Relaxed crystal structures

NiNbF8 (Cmmm), relaxed in r2SCAN+U+rVV10:
{"group": "Cmmm", "cell": {"a": 5.548, "b": 7.734, "c": 5.48}, "sites": [["Ni", "2a", 0, 0, 0], ["Nb", "2c", 0.5, 0, 0.5], ["F", "4i", 0, 0.2254, 0], ["F", "4j", 0, 0.2598, 0.5], ["F", "8o", 0.2531, 0, 0.2519]]}

NiNbF8 (P-1), relaxed in r2SCAN+U+rVV10:
{"group": "P-1", "cell": {"a": 4.925, "b": 4.962, "c": 10.728, "alpha": 90.17, "beta": 101.1, "gamma": 90.22}, "sites": [["Ni", "1a", 0, 0, 0], ["Ni", "1e", 0.5, 0.5, 0], ["Nb", "2i", 0.0846, 0.2517, 0.6838], ["F", "2i", 0.091, 0.8899, 0.1673], ["F", "2i", 0.1111, 0.4414, 0.2874], ["F", "2i", 0.201, 0.9113, 0.4262], ["F", "2i", 0.2165, 0.3309, 0.0467], ["F", "2i", 0.2668, 0.412, 0.5695], ["F", "2i", 0.2906, 0.8298, 0.9617], ["F", "2i", 0.3069, 0.9467, 0.7101], ["F", "2i", 0.3795, 0.393, 0.8314]]}

NiNbF8 (P21212), relaxed in r2SCAN+U+rVV10:
{"group": "P2_12_12", "cell": {"a": 4.754, "b": 4.487, "c": 11.01}, "sites": [["Ni", "2b", 0, 0.5, 0.0582], ["Nb", "2a", 0, 0, 0.3213], ["F", "4c", 0.3442, 0.7633, 0.0553], ["F", "4c", 0.1478, 0.2584, 0.1778], ["F", "4c", 0.1707, 0.2528, 0.4293], ["F", "4c", 0.319, 0.769, 0.2963]]}

NiNbF8 (P-1), relaxed in r2SCAN+U+rVV10:
{"group": "P-1", "cell": {"a": 4.982, "b": 4.934, "c": 10.913, "alpha": 89.99, "beta": 104.01, "gamma": 90.17}, "sites": [["Ni", "1a", 0, 0, 0], ["Ni", "1e", 0.5, 0.5, 0], ["Nb", "2i", 0.0616, 0.2445, 0.6822], ["F", "2i", 0.0919, 0.8935, 0.1785], ["F", "2i", 0.1039, 0.4315, 0.289], ["F", "2i", 0.2136, 0.9088, 0.44], ["F", "2i", 0.2173, 0.3358, 0.0428], ["F", "2i", 0.261, 0.4165, 0.5823], ["F", "2i", 0.306, 0.8034, 0.9603], ["F", "2i", 0.3092, 0.9569, 0.7134], ["F", "2i", 0.3867, 0.3886, 0.8403]]}

NiNbF8 (C2/m), relaxed in r2SCAN+U+rVV10:
{"group": "C2/m", "cell": {"a": 9.369, "b": 5.586, "c": 4.681, "beta": 92.23}, "sites": [["Ni", "2a", 0, 0, 0], ["Nb", "2d", 0, 0.5, 0.5], ["F", "4i", 0.1531, 0, 0.2232], ["F", "4i", 0.3333, 0, 0.6984], ["F", "8j", 0.0756, 0.2546, 0.7588]]}

NiNb2F12 (R-3), relaxed in r2SCAN+U+rVV10:
{"group": "R-3", "cell": {"a": 4.948, "c": 27.447}, "sites": [["Ni", "3a", 0, 0, 0], ["Nb", "6c", 0, 0, 0.2443], ["F", "18f", 0.3466, 0.0426, 0.0424], ["F", "18f", 0.9903, 0.6534, 0.1228]]}

NiF4 (C2/m), relaxed in r2SCAN+U+rVV10:
{"group": "C2/m", "cell": {"a": 9.549, "b": 5.057, "c": 4.492, "beta": 90.54}, "sites": [["Ni", "2a", 0, 0, 0], ["Ni", "2d", 0, 0.5, 0.5], ["F", "4i", 0.1497, 0, 0.7783], ["F", "4i", 0.3438, 0, 0.305], ["F", "8j", 0.0795, 0.2454, 0.2328]]}

NiNbF8 (R3), relaxed in r2SCAN+U+rVV10:
{"group": "R3", "cell": {"a": 4.891, "c": 54.015}, "sites": [["Ni", "3a", 0, 0, 0], ["Ni", "3a", 0, 0, 0.5052], ["Ni", "3a", 0, 0, 0.8759], ["Nb", "3a", 0, 0, 0.3791], ["Nb", "3a", 0, 0, 0.6212], ["Nb", "3a", 0, 0, 0.1251], ["F", "9b", 0.6559, 0.9617, 0.0222], ["F", "9b", 0.3471, 0.0393, 0.979], ["F", "9b", 0.0081, 0.3436, 0.0632], ["F", "9b", 0.9983, 0.6583, 0.9383], ["F", "9b", 0.6718, 0.7108, 0.1488], ["F", "9b", 0.328, 0.3219, 0.108], ["F", "9b", 0.9815, 0.632, 0.1896], ["F", "9b", 0.3674, 0.0531, 0.2273]]}

NiNbF8 (P1), relaxed in r2SCAN+U+rVV10:
{"group": "P1", "cell": {"a": 5.041, "b": 4.757, "c": 42.743, "alpha": 90.4, "beta": 88.92, "gamma": 90.09}, "sites": [["Ni", "1a", 0, 0, 0], ["Ni", "1a", 0.4998, 0.5023, -0.0004], ["Ni", "1a", 0.5613, 0.5038, 0.0809], ["Ni", "1a", 0.061, 0.0042, 0.0809], ["Ni", "1a", 0.1246, 0.0116, 0.162], ["Ni", "1a", 0.6248, 0.5113, 0.1619], ["Ni", "1a", 0.6859, 0.5153, 0.2428], ["Ni", "1a", 0.1863, 0.0132, 0.2432], ["Nb", "1a", 0.4505, 0.277, 0.3221], ["Nb", "1a", 0.2363, 0.2386, 0.9209], ["Nb", "1a", 0.3831, 0.7537, 0.4194], ["Nb", "1a", 0.3665, 0.2586, 0.4934], ["Nb", "1a", 0.8515, 0.7645, 0.5817], ["Nb", "1a", 0.8408, 0.2691, 0.6559], ["Nb", "1a", 0.3263, 0.7746, 0.7442], ["Nb", "1a", 0.3118, 0.2791, 0.8183], ["F", "1a", 0.1937, 0.3435, 0.0114], ["F", "1a", 0.8049, 0.6608, 0.9877], ["F", "1a", 0.329, 0.8094, 0.9881], ["F", "1a", 0.6704, 0.1933, 0.0114], ["F", "1a", 0.7548, 0.8463, 0.0928], ["F", "1a", 0.3671, 0.1621, 0.0689], ["F", "1a", 0.8902, 0.3111, 0.0685], ["F", "1a", 0.2321, 0.6971, 0.0932], ["F", "1a", 0.3187, 0.3535, 0.1739], ["F", "1a", 0.931, 0.6693, 0.15], ["F", "1a", 0.4537, 0.8184, 0.1496], ["F", "1a", 0.7956, 0.2045, 0.1743], ["F", "1a", 0.8812, 0.8545, 0.2551], ["F", "1a", 0.4921, 0.1719, 0.2314], ["F", "1a", 1.0155, 0.3222, 0.2314], ["F", "1a", 0.3571, 0.7061, 0.2547], ["F", "1a", 0.0267, 0.8547, 0.0429], ["F", "1a", 0.5339, 0.6466, 0.0378], ["F", "1a", 0.5909, 0.3608, 0.1238], ["F", "1a", 0.095, 0.1545, 0.1191], ["F", "1a", 0.1517, 0.8687, 0.205], ["F", "1a", 0.6592, 0.6608, 0.2], ["F", "1a", 0.6815, 0.4067, 0.287], ["F", "1a", 0.6298, 0.939, 0.3151], ["F", "1a", 0.6616, 0.4331, 0.3519], ["F", "1a", 0.195, 0.0936, 0.3457], ["F", "1a", 0.221, 0.5765, 0.316], ["F", "1a", 0.2141, 0.148, 0.2822], ["F", "1a", 0.0035, 0.1075, 0.9557], ["F", "1a", 0.0593, 0.5777, 0.9281], ["F", "1a", 0.0288, 0.0922, 0.8901], ["F", "1a", 0.4898, 0.4185, 0.8966], ["F", "1a", 0.4657, 0.9389, 0.9268], ["F", "1a", 0.4727, 0.3673, 0.9606], ["F", "1a", 0.5059, 1.0057, 0.4565], ["F", "1a", 0.243, 0.5066, 0.4562], ["F", "1a", 0.6855, 0.5388, 0.4254], ["F", "1a", 0.0778, 0.9691, 0.4248], ["F", "1a", 0.5536, 0.9911, 0.392], ["F", "1a", 0.2264, 0.5138, 0.3915], ["F", "1a", 0.0606, 0.0498, 0.4867], ["F", "1a", 0.6748, 0.4671, 0.4871], ["F", "1a", 0.2057, 0.5085, 0.5205], ["F", "1a", 0.5159, 0.012, 0.5207], ["F", "1a", 0.9763, 1.0171, 0.6187], ["F", "1a", 0.7161, 0.5169, 0.6188], ["F", "1a", 0.1581, 0.5571, 0.5879], ["F", "1a", 0.5433, 0.9729, 0.588], ["F", "1a", 1.0106, 1.011, 0.5544], ["F", "1a", 0.7002, 0.5139, 0.5545], ["F", "1a", 0.5342, 0.0607, 0.6495], ["F", "1a", 0.1493, 0.4769, 0.6494], ["F", "1a", 0.6819, 0.5193, 0.6831], ["F", "1a", 0.9919, 0.0219, 0.683], ["F", "1a", 0.4495, 1.0272, 0.7813], ["F", "1a", 0.1889, 0.5273, 0.7812], ["F", "1a", 0.6322, 0.567, 0.7507], ["F", "1a", 1.0179, 0.9831, 0.7503], ["F", "1a", 0.4867, 1.0211, 0.7169], ["F", "1a", 0.1761, 0.5241, 0.7169], ["F", "1a", 1.0053, 0.0695, 0.8122], ["F", "1a", 0.6206, 0.4883, 0.8126], ["F", "1a", 0.1518, 0.5259, 0.8458], ["F", "1a", 0.4601, 0.034, 0.8458]]}

NiNbF8 (P21), relaxed in r2SCAN+U+rVV10:
{"group": "P2_1", "cell": {"a": 4.908, "b": 4.968, "c": 10.599, "beta": 101.41}, "sites": [["Ni", "2a", 0.7487, 0, 0.0004], ["Nb", "2a", 0.6697, 0.7439, 0.3196], ["F", "2a", 0.5377, 0.669, 0.9562], ["F", "2a", 0.9645, 0.3293, 0.0435], ["F", "2a", 0.8482, 0.8863, 0.1704], ["F", "2a", 0.8583, 0.4342, 0.2876], ["F", "2a", 0.9609, 0.8979, 0.4318], ["F", "2a", 0.4799, 0.5829, 0.4321], ["F", "2a", 0.4483, 0.0506, 0.2936], ["F", "2a", 0.3651, 0.6099, 0.1696]]}

NiNbF8 (P-1), relaxed in r2SCAN+U+rVV10:
{"group": "P-1", "cell": {"a": 4.96, "b": 9.771, "c": 10.663, "alpha": 89.41, "beta": 78.84, "gamma": 89.98}, "sites": [["Ni", "1a", 0, 0, 0], ["Ni", "1c", 0, 0.5, 0], ["Ni", "2i", 0.4955, 0.2485, 0.0022], ["Nb", "2i", 0.0887, 0.3724, 0.3183], ["Nb", "2i", 0.4235, 0.1264, 0.6834], ["F", "2i", 0.0879, 0.7888, 0.7107], ["F", "2i", 0.0926, 0.5593, 0.8311], ["F", "2i", 0.1177, 0.0654, 0.833], ["F", "2i", 0.2018, 0.5539, 0.5697], ["F", "2i", 0.2125, 0.3334, 0.9561], ["F", "2i", 0.2198, 0.8367, 0.9523], ["F", "2i", 0.2207, 0.2875, 0.7048], ["F", "2i", 0.237, 0.0509, 0.5682], ["F", "2i", 0.2757, 0.8016, 0.4248], ["F", "2i", 0.279, 0.0828, 0.0504], ["F", "2i", 0.2883, 0.5853, 0.0404], ["F", "2i", 0.2899, 0.5343, 0.2909], ["F", "2i", 0.2866, 0.2978, 0.4306], ["F", "2i", 0.3896, 0.3089, 0.1693], ["F", "2i", 0.3999, 0.8091, 0.1656], ["F", "2i", 0.4119, 0.0382, 0.2843]]}
